Relaxed structures from a DFT study of a free-standing 1.33 nm diameter [110] nanowire of Au (Fm-3m); 23 atoms per repeat

They can include metastable forms, forms that only their symmetry keeps from distorting, and reference structures, such as a clean host or a free molecule. Many lattices were held, and may come from another functional.

A wire (23 Au atoms), relaxed in PBEsol:
23
Lattice="2.9184 0 0 0 23.7 0 0 -11.85 20.5248" pbc="T F F"
Au 0 4.422 5.469
Au 1.459 6.783 5.462
Au 0 9.154 5.696
Au 1.459 2.052 5.762
Au 1.459 5.159 7.902
Au 0 7.57 7.938
Au 1.459 10.166 7.853
Au 0 2.77 8.031
Au 1.459 0.391 8.11
Au 0 10.945 10.082
Au 1.459 8.406 10.199
Au 1.459 3.444 10.326
Au 0 5.925 10.262
Au 0 0.905 10.442
Au 1.459 11.459 12.415
Au 0 9.08 12.494
Au 0 4.28 12.587
Au 1.459 6.691 12.623
Au 1.459 1.684 12.672
Au 0 2.696 14.829
Au 1.459 9.798 14.762
Au 1.459 5.067 15.063
Au 0 7.428 15.056

A wire (23 Au atoms), relaxed in r2SCAN:
23
Lattice="2.9184 0 0 0 23.7 0 0 -11.85 20.5248" pbc="T F F"
Au 0 4.415 5.342
Au 1.459 6.794 5.342
Au 1.459 2.033 5.709
Au 0 9.176 5.665
Au 1.459 10.276 7.804
Au 1.459 5.152 7.856
Au 0 7.581 7.921
Au 0 2.743 8.011
Au 1.459 0.335 8.11
Au 0 11.067 10.047
Au 1.459 8.452 10.19
Au 1.459 3.398 10.335
Au 0 5.925 10.262
Au 0 0.783 10.478
Au 1.459 11.515 12.414
Au 0 9.107 12.513
Au 0 4.268 12.604
Au 1.459 1.574 12.721
Au 1.459 6.698 12.669
Au 1.459 9.817 14.816
Au 0 2.674 14.859
Au 1.459 5.056 15.183
Au 0 7.435 15.182
